Relaxed structures: amorphous SiO2/HfO2 with an oxide layer of 50% Li and 50% Mo

Each slab has the added oxide between SiO2 below and HfO2 above. Learned potentials melted, quenched and relaxed it. DFT then relaxed only its middle, for up to 12 steps.

A slab (Hf24Li4Mo4O110Si24), relaxed in r2SCAN:
166
Lattice="10.5 0 0 0 10.5 0 0 0 29" pbc="T T F"
O 3.287 2.171 5.247
O 3.533 9.895 5.192
O 1.272 0.677 5.28
O 3.229 7.18 5.541
O 9.991 2.781 5.635
Si 2.821 0.724 5.795
O 2.45 4.68 5.758
O 5.011 3.895 5.935
O 9.232 0.253 5.984
Si 0.002 1.269 6.042
O 7.404 2.807 6.091
Si 3.462 3.5 6.154
Si 3.416 8.642 6.222
Si 2.376 6.126 6.452
Si 8.826 3.444 6.562
O 0.836 6.633 6.614
O 8.62 5.064 6.661
Si 6.089 3.212 6.939
O 1.993 8.897 7.018
O 7.237 9.408 7.109
O 4.726 8.61 7.155
Si 8.752 9.887 7.283
O 3.221 0.674 7.401
O 6.768 6.92 7.355
Si 0.744 7.982 7.545
O 9.786 8.64 7.456
O 0.48 1.343 7.601
O 5.498 1.942 7.761
O 3.233 3.182 7.754
Si 7.53 5.58 7.777
Si 6.188 8.374 7.773
O 6.457 4.384 7.99
O 3.021 6.167 7.967
O 9.069 2.975 8.104
Si 3.953 1.817 8.303
O 8.807 0.345 8.602
Si 9.789 1.639 8.661
O 1.151 7.591 9.076
O 8.338 5.761 9.185
Si 2.602 6.919 9.402
O 6.172 8.591 9.359
O 3.671 1.472 9.848
O 3.674 8.068 9.862
O 10.416 1.77 10.089
Li 1.548 0.864 10.421
O 10.216 4.095 10.425
Si 8.874 4.999 10.503
Si 5.069 8.567 10.536
O 2.495 5.951 10.683
O 7.784 3.878 11.015
O 5.806 2.248 11.101
O 4.945 10.093 11.116
Si 4.615 1.166 11.17
O 0.522 10.012 11.27
Si 10.311 2.781 11.494
O 9.188 6.076 11.673
O 5.628 7.572 11.669
O 1.349 2.23 11.882
Si 6.491 3.509 11.887
O 5.64 4.88 12
O 9.4 1.548 12.292
Si 2.55 5.663 12.287
O 3.009 4.115 12.39
O 3.735 1.521 12.478
Si 5.402 6.335 12.708
Mo 10.191 10.346 12.744
Si 2.591 2.64 12.81
O 10.022 3.853 12.866
O 8.87 9.279 12.944
Si 10.005 5.504 12.981
O 1.095 5.952 12.96
O 3.79 6.435 13.028
O 6.778 2.935 13.401
O 1.17 9.233 13.631
O 6.423 0.025 13.84
O 6.472 6.515 13.905
Li 9.383 2.42 14.088
O 9.15 6.069 14.233
Li 7.473 8.936 14.229
O 2.273 2.593 14.367
O 0.077 0.73 14.465
Mo 6.395 1.548 14.648
Si 7.712 6.316 15.034
Mo 1.159 9.794 15.35
O 4.874 1.612 15.444
O 10.255 3.34 15.466
O 7.691 1.481 15.842
O 7.72 7.781 15.783
O 7.462 5.027 15.949
Mo 1.315 2.93 15.952
O 2.664 8.922 15.982
Li 3.938 0.056 16.117
O 10.442 8.934 16.115
O 1.939 0.928 16.295
O 2.045 4.519 16.302
O 0.913 2.593 17.741
O 6.456 10.003 17.706
O 6.306 2.999 17.782
O 3.816 6.527 17.869
O 8.961 6.451 17.926
O 6.461 6.596 17.869
Hf 7.684 8.245 17.867
O 8.928 10.13 17.932
O 3.808 10.163 17.95
O 8.831 3.041 17.962
Hf 7.547 4.746 17.955
Hf 2.726 8.303 18.016
Hf 7.596 1.305 18.077
O 3.42 3.024 18.151
Hf 2.527 4.982 18.297
O 1.348 6.88 18.429
Hf 2.365 1.156 18.479
O 1.341 9.697 18.563
Hf 5.058 3.029 19.398
O 0.919 4.637 19.441
Hf 5.206 6.57 19.437
Hf 5.221 10.02 19.426
Hf 10.17 3.006 19.456
Hf 10.168 6.382 19.455
Hf 10.135 10.14 19.5
O 6.239 1.28 19.613
O 6.205 4.766 19.576
O 6.383 8.323 19.623
O 0.901 1.333 19.837
O 3.754 8.303 19.83
O 8.866 1.304 19.897
O 8.927 4.749 19.927
O 3.723 4.875 19.926
O 9.256 8.266 19.852
O 3.742 1.237 19.971
O 4.884 3.035 21.582
O 10.136 3.03 21.599
O 4.885 6.536 21.578
O 10.136 6.532 21.599
O 4.883 10.038 21.582
O 10.134 10.028 21.596
O 2.358 3.035 21.78
O 7.61 3.038 21.787
O 2.355 6.535 21.776
O 7.612 6.54 21.788
O 2.356 10.032 21.777
O 7.608 10.041 21.789
Hf 3.475 1.284 22.063
Hf 8.726 1.288 22.083
Hf 3.474 4.787 22.063
Hf 8.727 4.787 22.083
Hf 3.474 8.284 22.061
Hf 8.726 8.29 22.081
Hf 0.895 3.031 23.178
Hf 6.136 3.039 23.17
Hf 0.894 6.532 23.177
Hf 6.136 6.539 23.167
Hf 0.894 10.03 23.176
Hf 6.135 10.04 23.171
O 4.845 1.291 23.539
O 4.843 4.792 23.537
O 4.844 8.289 23.535
O 2.046 1.281 23.595
O 7.286 1.291 23.605
O 10.104 1.281 23.551
O 2.042 4.786 23.595
O 7.284 4.789 23.6
O 10.099 4.78 23.556
O 2.043 8.279 23.595
O 7.284 8.291 23.601
O 10.099 8.288 23.555

A slab (Hf24Li4Mo4O110Si24), relaxed in r2SCAN:
166
Lattice="10.5 0 0 0 10.5 0 0 0 29" pbc="T T F"
O 6.418 1.572 5.239
O 4.098 6.416 5.24
O 6.151 4.342 5.265
O 1.29 6.825 5.285
O 8.534 3.008 5.412
O 9.166 7.465 5.385
O 7.341 9.453 5.546
O 0.769 2.7 5.811
Si 6.956 3.012 5.809
O 6.619 6.899 5.817
O 4.811 10.078 5.804
O 10.021 4.987 5.874
Si 5.498 5.743 5.873
Si 6.309 0.128 5.999
Si 10.364 6.546 6.015
Si 2.75 7.057 5.979
Si 7.791 7.989 6.099
Si 9.867 3.431 6.22
O 2.774 8.665 6.21
O 2.642 0.963 6.269
Si 3.431 10.082 6.633
Si 2.055 2.389 6.767
O 3.116 3.634 6.788
O 6.863 2.955 7.442
O 5.06 5.32 7.379
O 2.64 6.227 7.373
O 6.517 0.387 7.584
O 10.346 6.828 7.626
Si 3.524 4.917 7.732
O 8.091 8.083 7.707
O 9.66 3.035 7.795
O 3.594 10.123 8.24
O 1.585 2.335 8.326
Si 6.589 1.735 8.469
Si 9.029 7.041 8.546
O 8.13 5.674 8.72
Si 0.151 2.614 8.988
O 5.163 2.049 9.183
O 3.241 4.499 9.25
O 7.583 1.346 9.678
O 1.523 9.334 9.679
Si 3.097 9.737 9.719
O 10.236 1.31 9.817
Li 8.558 4.328 9.811
O 9.691 7.894 9.851
O 0.012 3.852 10.051
Li 6.806 5.927 10.117
O 3.873 8.42 10.295
O 3.443 0.581 10.572
Si 0.328 8.748 10.618
Si 4.614 1.703 10.677
Si 3.374 4.471 10.856
Si 7.336 0.661 11.162
O 4.163 5.841 11.177
O 4.114 3.105 11.306
O 7.642 4.846 11.334
O 7.54 9.553 11.293
Si 10.065 1.106 11.426
Si 4.455 7.406 11.421
O 6.064 7.467 11.375
O 5.831 1.093 11.573
Si 0.468 3.91 11.644
O 1.969 4.48 11.639
O 10.346 10.008 11.55
O 1.091 7.767 11.752
O 8.559 1.338 11.984
O 0.422 2.325 12.13
Si 7.176 8.289 12.291
O 10.027 4.944 12.426
Si 8.44 5.47 12.541
O 8.324 7.146 12.546
O 2.289 9.988 12.657
O 3.849 7.818 12.879
Mo 2.062 8.422 13.186
O 6.5 8.899 13.605
O 7.986 4.903 14.016
O 2.072 6.425 14.355
O 0.701 8.748 14.426
O 4.535 0.905 14.618
O 7.792 2.258 14.899
O 3.024 9.103 15.094
Hf 5.192 9.273 15.075
O 2.537 2.627 15.339
O 9.986 6.05 15.334
Mo 8.386 3.737 15.425
Li 0.876 1.924 15.761
Mo 1.098 6.228 15.809
Si 1.549 9.173 15.796
Mo 4.048 2.033 15.886
O 10.079 3.383 15.972
O 5.346 7.583 16.025
O 5.054 3.45 16.189
O 1.023 0.033 16.402
O 5.98 10.318 16.482
O 1.332 7.862 16.767
O 7.495 4.157 16.881
O 1.577 4.922 16.91
O 3.84 1.411 17.642
Hf 5.268 7.334 17.949
O 1.378 2.095 17.99
O 4.174 5.54 17.999
O 4.01 9.044 18.043
O 9.31 2.007 18.063
O 9.773 5.559 18.131
O 9.63 9.192 18.081
Hf 0.142 3.737 18.167
Hf 5.725 4.059 18.234
Hf 0.111 0.428 18.282
O 6.302 2.063 18.29
Hf 5.571 0.115 18.407
O 6.691 5.968 18.492
Li 10.489 7.391 18.503
O 6.606 8.691 18.625
Hf 2.835 2.008 19.444
O 1.751 7.229 19.387
O 1.702 0.079 19.485
O 1.714 3.961 19.539
Hf 8.364 5.496 19.527
Hf 7.955 2.078 19.581
Hf 2.902 5.577 19.552
Hf 2.847 8.9 19.625
Hf 8.311 9.144 19.564
O 7.045 0.28 19.826
O 4.254 3.627 19.804
O 7.036 3.89 19.794
O 4.198 0.36 20.018
O 9.53 3.738 19.984
O 4.275 7.283 20.029
O 9.529 0.358 20.067
O 9.168 7.32 20.055
O 3.074 2.041 21.668
O 8.324 2.041 21.671
O 3.074 5.543 21.668
O 8.324 5.542 21.67
O 3.075 9.041 21.668
O 8.324 9.039 21.67
O 0.351 2.038 21.87
O 5.603 2.04 21.866
O 0.352 5.538 21.869
O 5.603 5.539 21.865
O 0.352 9.038 21.867
O 5.602 9.04 21.864
Hf 4.491 0.291 22.152
Hf 9.741 0.286 22.155
Hf 4.491 3.791 22.151
Hf 9.739 3.787 22.156
Hf 4.49 7.29 22.15
Hf 9.739 7.287 22.155
Hf 1.827 2.037 23.255
Hf 7.076 2.039 23.256
Hf 1.827 5.537 23.255
Hf 7.077 5.539 23.256
Hf 1.828 9.036 23.254
Hf 7.075 9.039 23.255
O 3.124 0.289 23.625
O 8.373 0.288 23.628
O 3.122 3.789 23.623
O 8.372 3.791 23.629
O 3.124 7.29 23.626
O 8.373 7.29 23.63
O 0.682 0.286 23.68
O 5.931 0.29 23.677
O 0.682 3.788 23.683
O 5.931 3.791 23.679
O 0.683 7.287 23.68
O 5.932 7.29 23.677

A slab (Hf24Li4Mo4O110Si24), relaxed in r2SCAN:
166
Lattice="10.5 0 0 0 10.5 0 0 0 29" pbc="T T F"
O 2.559 4.74 5.148
O 5.259 4.156 5.217
O 4.433 6.752 5.161
O 10.474 4.151 5.484
Si 4.066 5.213 5.595
O 2.59 8.597 5.594
O 5.955 1.586 5.702
O 5.133 9.379 5.657
O 7.864 3.404 5.895
O 10.284 9.016 5.872
Si 4.122 8.143 6
Si 6.244 3.152 6.082
Si 1.242 4.993 6.099
O 0.971 6.608 6.13
O 7.634 10.082 6.158
Si 6.064 0.06 6.316
Si 1.165 8.214 6.302
Si 9.262 3.897 6.559
Si 8.955 9.348 6.798
O 3.843 5.244 7.194
O 9.126 5.378 7.201
O 8.441 7.936 7.372
O 5.896 3.523 7.628
O 4.256 7.725 7.599
O 1.379 4.453 7.651
O 5.434 0.229 7.815
O 9.848 2.943 7.774
O 1.408 8.662 7.835
O 6.817 6.023 7.975
O 9.446 10.3 8.012
Si 8.358 6.497 8.051
Si 3.867 6.323 8.388
Si 0.545 3.571 8.748
Si 6.134 4.733 8.689
Si 5.757 0.528 9.346
O 1.526 2.497 9.341
O 2.617 6.806 9.295
Si 1.847 8.229 9.341
O 4.849 5.488 9.378
Si 8.852 0.164 9.5
O 7.356 0.783 9.485
Li 1.494 0.79 9.606
O 8.911 6.681 9.553
O 4.859 1.811 9.797
O 6.955 4.088 9.93
O 10.13 4.032 10.046
O 2.661 9.507 9.999
O 9.88 1.179 10.24
O 5.279 9.758 10.244
O 0.577 8.012 10.311
O 8.787 9.263 10.32
Si 9.501 7.833 10.53
Si 9.962 2.683 10.973
Si 3.904 9.705 11.115
O 6.37 7.379 11.264
Si 4.427 2.097 11.351
Si 7.086 3.549 11.457
O 8.485 2.791 11.658
O 3.251 3.106 11.733
O 3.833 0.66 11.849
O 5.84 2.645 11.968
O 9.143 7.286 12.036
O 0.593 2.647 12.113
O 3.747 8.619 12.254
O 7.148 4.868 12.435
Mo 7.385 6.699 12.413
Si 1.977 3.204 12.749
O 1.911 4.811 13.013
O 6.902 7.238 13.952
O 2.137 2.369 14.123
Si 2.522 5.816 14.118
O 4.038 6.375 14.088
O 1.732 7.248 14.133
O 9.613 9.38 14.104
Hf 3.451 8.419 14.203
Li 0.03 7.677 14.552
O 5.291 9.507 14.65
O 2.352 9.957 14.883
Li 6.063 5.54 14.97
O 4.981 3.949 15.379
O 2.276 5.071 15.546
Hf 1.899 1.154 15.662
Mo 9.403 9.834 15.739
O 7.513 4.817 15.795
O 10.317 0.943 15.886
O 7.653 9.909 15.927
O 10.167 5.04 15.985
Mo 5.668 9.07 16.316
O 4.059 8.068 16.359
O 3.677 1.735 16.478
O 10.306 8.448 16.49
Si 1.127 4.664 16.584
Si 8.725 4.698 16.731
O 6.68 7.665 16.665
Mo 4.412 3.308 16.841
O 1.2 3.081 16.943
O 5.597 10.355 17.569
O 8.965 3.36 17.709
O 3.418 4.512 17.797
O 1.529 0.583 17.851
O 1.328 5.659 17.912
O 5.73 2.931 17.971
O 8.731 5.792 18.041
O 8.905 0.587 18.125
Hf 10.446 1.855 18.212
Hf 3.647 6.841 18.178
O 5.505 5.745 18.278
O 8.735 8.239 18.437
Li 7.379 1.967 18.523
Hf 0.07 7.362 18.531
O 2.095 8.186 18.541
Hf 6.979 7.21 18.717
O 4.971 8.156 18.872
Hf 1.774 10.007 19.547
O 0.276 3.424 19.602
Hf 5.553 4.287 19.721
Hf 2.126 4.399 19.733
Hf 8.963 4.505 19.697
Hf 8.777 9.85 19.697
Hf 5.471 10.006 19.691
O 7.313 3.399 19.904
O 0.107 8.819 19.9
O 3.612 0.25 20.047
O 3.367 6.052 20.038
O 7.05 0.71 20.088
O 0.147 0.812 20.074
O 3.717 3.352 20.062
O 10.472 6.051 20.115
O 7.039 8.716 20.078
O 7.196 5.886 20.198
O 1.86 4.817 21.78
O 5.362 4.817 21.78
O 8.863 4.817 21.779
O 1.862 10.066 21.782
O 5.36 10.067 21.782
O 8.864 10.066 21.782
O 1.862 2.092 21.974
O 5.362 2.092 21.976
O 8.859 2.092 21.974
O 1.861 7.344 21.972
O 5.362 7.343 21.975
O 8.861 7.343 21.974
Hf 0.11 0.977 22.264
Hf 3.611 0.977 22.265
Hf 7.11 0.978 22.265
Hf 0.11 6.227 22.262
Hf 3.611 6.228 22.262
Hf 7.111 6.228 22.263
Hf 1.862 3.563 23.363
Hf 5.362 3.564 23.363
Hf 8.861 3.564 23.363
Hf 1.861 8.813 23.364
Hf 5.362 8.814 23.365
Hf 8.863 8.813 23.365
O 0.11 4.858 23.737
O 3.61 4.857 23.737
O 7.113 4.857 23.736
O 0.112 10.108 23.739
O 3.611 10.107 23.74
O 7.111 10.106 23.739
O 0.111 2.416 23.786
O 3.611 2.416 23.789
O 7.111 2.415 23.792
O 0.112 7.665 23.788
O 3.61 7.665 23.788
O 7.112 7.665 23.79

A slab (Hf24Li4Mo4O110Si24), relaxed in r2SCAN:
166
Lattice="10.5 0 0 0 10.5 0 0 0 29" pbc="T T F"
O 8.712 0.802 5.329
O 0.924 1.578 5.443
O 3.571 0.845 5.496
O 3.072 6.178 5.484
O 9.361 3.34 5.571
O 2.744 3.464 5.584
O 6.132 10.405 5.727
O 8.337 8.736 5.77
Si 9.87 1.815 5.908
O 0.664 5.128 5.892
Si 2.43 1.911 6.013
O 8.807 6.131 5.98
O 4.128 8.732 5.954
Si 2.249 4.91 6.133
Si 7.721 10.218 6.072
Si 9.651 4.77 6.314
Si 4.583 10.281 6.253
Si 3.612 7.319 6.541
Si 8.448 7.494 6.81
O 4.711 6.505 7.419
O 9.931 1.533 7.512
O 7.008 7.413 7.504
O 2.51 1.845 7.64
O 2.352 7.602 7.55
O 7.852 10.403 7.685
O 2.392 4.998 7.758
O 4.439 0.126 7.856
O 9.295 4.494 7.887
O 9.434 7.773 8.088
O 7.606 2.42 8.181
O 6.715 4.896 8.269
Si 6.062 6.389 8.279
Si 8.604 1.15 8.366
Si 7.96 3.932 8.639
Si 2.115 6.365 8.589
Si 3.667 1.329 8.658
O 4.771 2.489 9.034
O 0.646 6.221 9.213
Si 9.973 7.281 9.527
O 5.797 7 9.717
O 3.135 6.549 9.832
O 8.999 0.905 9.927
O 3.143 0.725 10.062
O 8.191 3.999 10.233
O 0.178 8.485 10.338
O 8.761 6.596 10.388
Si 4.396 7.339 10.441
O 4.192 8.918 10.446
Si 4.875 2.886 10.633
O 5.316 4.434 10.771
O 5.99 1.841 11.15
Si 8.435 5.246 11.235
Si 3.489 10.139 11.223
Si 9.361 1.044 11.514
O 3.587 2.777 11.669
O 10.306 2.331 11.794
Si 0.616 9.016 11.816
O 4.715 6.779 11.902
O 2.099 9.674 11.861
O 9.729 4.906 12.108
Si 5.446 5.356 12.121
O 10.07 10.218 12.097
O 7.12 5.391 12.246
O 4.541 0.11 12.413
O 7.999 1.162 12.411
Si 0.051 3.648 12.728
O 1.617 4.125 12.709
Mo 6.186 0.996 12.862
O 0.607 7.814 12.874
Si 3.137 3.6 13.015
O 4.391 4.674 13.194
O 5.834 2.334 13.793
O 5.954 6.74 14.077
O 9.932 3.429 14.194
Li 7.67 5.755 14.178
O 2.846 6.98 14.153
O 6.728 10.369 14.309
O 2.988 2.824 14.413
O 9.492 6.469 14.524
Mo 0.683 6.929 14.61
Mo 4.432 6.781 14.943
O 9.241 0.932 15.027
O 8.542 8.721 15.458
O 1.182 5.484 15.634
Hf 8.771 2.961 15.712
O 0.731 8.211 15.723
Mo 8.043 10.321 15.707
O 7.529 4.525 15.816
O 4.547 5.31 15.901
Si 2.794 2.361 15.964
O 4.651 8.201 16.031
O 1.475 1.413 16.126
Li 8.689 6.954 16.212
Li 3.663 9.996 16.156
O 4.085 1.444 16.333
O 7.236 1.763 16.308
O 2.543 3.529 17.112
Hf 6.181 5.005 17.294
O 6.969 9.934 17.318
O 9.814 3.051 17.447
O 7.243 6.884 17.445
O 9.409 10.39 17.44
O 9.835 6.398 17.605
Hf 5.745 1.321 17.67
Hf 0.934 5.149 17.675
O 5.237 3.275 17.84
Hf 0.615 0.958 17.856
Li 0.576 8.188 17.856
O 4.587 10.049 17.856
O 1.942 6.822 17.977
Hf 5.724 8.291 18.039
O 4.892 6.465 18.053
O 1.628 9.771 18.204
O 7.448 4.659 18.85
O 7.355 1.472 19.057
O 2.117 1.591 19.101
Hf 3.467 3.195 19.079
Hf 8.567 6.626 19.109
Hf 8.387 10.074 19.185
Hf 8.678 3.104 19.258
O 2.082 4.69 19.307
Hf 3.35 6.392 19.295
Hf 3.212 10.293 19.279
O 7.129 8.452 19.473
O 9.873 1.3 19.65
O 4.59 1.392 19.619
O 9.701 8.383 19.596
O 9.845 4.838 19.675
O 4.218 8.35 19.656
O 4.55 4.787 19.798
O 3.369 3.093 21.329
O 8.623 3.111 21.328
O 3.374 6.582 21.335
O 8.626 6.611 21.327
O 3.368 10.105 21.338
O 8.62 10.1 21.336
O 0.645 3.104 21.53
O 5.897 3.102 21.516
O 0.653 6.605 21.527
O 5.899 6.598 21.518
O 0.646 10.102 21.543
O 5.892 10.103 21.532
Hf 4.777 1.354 21.819
Hf 10.034 1.354 21.821
Hf 4.777 4.849 21.813
Hf 10.033 4.857 21.814
Hf 4.785 8.348 21.816
Hf 10.033 8.352 21.826
Hf 2.117 3.1 22.917
Hf 7.362 3.106 22.909
Hf 2.117 6.596 22.919
Hf 7.367 6.602 22.909
Hf 2.118 10.1 22.926
Hf 7.365 10.104 22.917
O 3.407 1.353 23.295
O 6.215 1.359 23.342
O 8.653 1.36 23.283
O 3.407 4.84 23.289
O 0.964 4.854 23.347
O 6.212 4.853 23.338
O 8.654 4.861 23.279
O 3.409 8.344 23.283
O 6.218 8.35 23.34
O 8.657 8.353 23.292
O 0.966 1.355 23.351
O 0.968 8.346 23.356

A slab (Hf24Li4Mo4O110Si24), relaxed in r2SCAN:
166
Lattice="10.5 0 0 0 10.5 0 0 0 29" pbc="T T F"
O 4.519 5.859 5.063
O 6.736 7.377 5.202
O 4.384 8.617 5.165
O 4.951 3.143 5.398
O 8.844 5.83 5.54
O 5.227 0.574 5.6
Si 5.155 7.275 5.586
O 8.979 3.137 5.739
O 2.621 10.382 5.852
O 0.638 4.596 5.997
Si 4.517 4.554 6.054
Si 8.043 7.101 6.137
Si 4.161 9.939 6.071
O 8.569 0.456 6.245
O 9.036 8.365 6.199
O 1.422 2.11 6.307
Si 9.541 4.578 6.256
Si 5.426 1.963 6.415
O 3.075 4.313 6.747
Si 8.461 1.982 6.761
Si 1.598 0.597 6.888
Si 1.624 3.633 6.861
O 6.899 2.22 6.98
Si 9.264 9.726 7.035
O 0.322 10.137 7.08
O 5.689 4.797 7.161
O 5.017 7.252 7.212
O 7.51 6.721 7.634
O 4.37 9.854 7.711
O 4.508 1.939 7.769
O 9.303 4.631 7.889
Si 6.006 6.187 7.933
O 9.339 2.092 8.142
O 2.257 0.732 8.366
O 1.1 3.578 8.414
O 8.564 9.489 8.503
Si 3.866 0.668 8.552
Si 10.008 3.449 8.774
O 5.621 6.282 9.487
O 4.208 0.545 10.116
Si 8.897 9.332 10.062
O 9.888 0.06 10.426
O 9.956 3.424 10.398
O 4.133 8.473 10.46
O 9.673 7.983 10.619
Si 4.891 7.064 10.703
O 7.48 9.344 10.86
O 1.962 9.992 10.947
Si 3.566 9.88 11.065
O 1.945 3.786 11.178
O 3.695 6.055 11.186
Si 0.56 0.024 11.549
Si 0.472 3.155 11.658
O 6.056 7.294 11.796
O 0.667 1.583 12.016
O 4.768 3.764 11.953
Mo 3.308 4.532 12.185
Si 7.063 8.505 12.197
Si 9.881 7.929 12.26
O 0.117 9.355 12.623
O 3.944 10.092 12.61
O 0.009 6.542 12.792
O 8.396 7.952 12.912
O 0.044 3.978 12.972
O 6.374 9.466 13.268
O 2.732 3.192 13.523
O 3.136 5.692 13.691
Si 10.131 5.302 13.827
Si 4.857 9.51 13.831
O 4.393 7.966 14.11
O 8.573 5.128 14.302
O 1.773 7.985 14.507
Si 3.141 7.059 14.562
O 4.836 10.415 15.112
Mo 3.217 2.718 15.202
O 8.796 1.118 15.329
O 4.958 2.496 15.347
O 0.208 5.59 15.323
Li 8.559 9.824 15.503
O 2.412 1.314 15.655
O 8.296 7.3 15.917
O 3.074 6.723 16.141
Mo 8.609 5.663 16.157
Mo 1.543 8.437 16.338
O 0.033 9.381 16.401
O 2.869 3.949 16.476
Li 1.677 5.452 16.54
Hf 5.719 0.885 16.608
Si 8.832 1.875 16.687
O 2.86 9.419 16.655
O 9.717 3.25 16.838
O 7.044 5.005 16.794
O 7.059 9.937 16.765
Li 4.699 6.384 17.059
O 7.231 2.244 17.166
O 9.47 5.707 17.809
O 9.235 0.889 18.039
O 1.144 7.596 17.96
O 4.901 2.455 18.184
O 5.325 7.688 18.236
O 4.99 10.439 18.244
O 1.514 2.484 18.468
Hf 6.584 3.818 18.509
O 8.521 8.247 18.52
Hf 6.662 9.146 18.534
Hf 3.196 3.636 18.558
Hf 10.178 9.528 18.619
Hf 10.416 3.903 18.701
O 4.703 5.043 18.713
O 1.79 5.101 18.7
O 1.518 10.106 18.717
Li 3.32 9.525 18.77
O 8.488 3.409 19.085
O 7.006 5.521 19.652
O 6.933 0.217 19.868
Hf 5.202 6.646 19.9
Hf 1.405 6.735 19.866
Hf 8.632 6.689 19.856
Hf 1.518 1.13 20.01
Hf 5.007 1.22 19.954
Hf 8.527 1.56 19.963
O 10.241 5.48 20.167
O 3.284 7.476 20.241
O 3.349 0.238 20.331
O 10.078 0.194 20.267
O 10.373 8.048 20.296
O 6.544 2.715 20.354
O 10.404 2.687 20.424
O 3.369 2.817 20.386
O 6.766 7.952 20.41
O 1.544 6.813 22.031
O 5.037 6.808 22.035
O 8.536 6.809 22.032
O 1.548 1.557 22.056
O 5.04 1.554 22.058
O 8.534 1.554 22.058
O 1.544 4.083 22.241
O 8.54 4.08 22.247
O 1.546 9.34 22.23
O 5.049 9.338 22.233
O 8.544 9.338 22.23
O 5.04 4.081 22.252
Hf 3.291 2.965 22.544
Hf 6.789 2.967 22.545
Hf 10.293 2.968 22.539
Hf 3.296 8.22 22.511
Hf 6.794 8.22 22.514
Hf 10.295 8.223 22.51
Hf 1.547 0.299 23.634
Hf 5.047 0.299 23.637
Hf 8.545 0.298 23.635
Hf 1.543 5.561 23.62
Hf 5.04 5.561 23.627
Hf 8.541 5.561 23.622
O 3.293 1.593 24.018
O 6.789 1.595 24.019
O 10.294 1.594 24.009
O 3.289 6.853 23.989
O 6.789 6.853 23.99
O 10.291 6.853 23.982
O 3.298 9.649 24.048
O 10.296 9.651 24.048
O 3.288 4.411 24.064
O 6.792 4.413 24.062
O 10.294 4.413 24.056
O 6.798 9.65 24.053
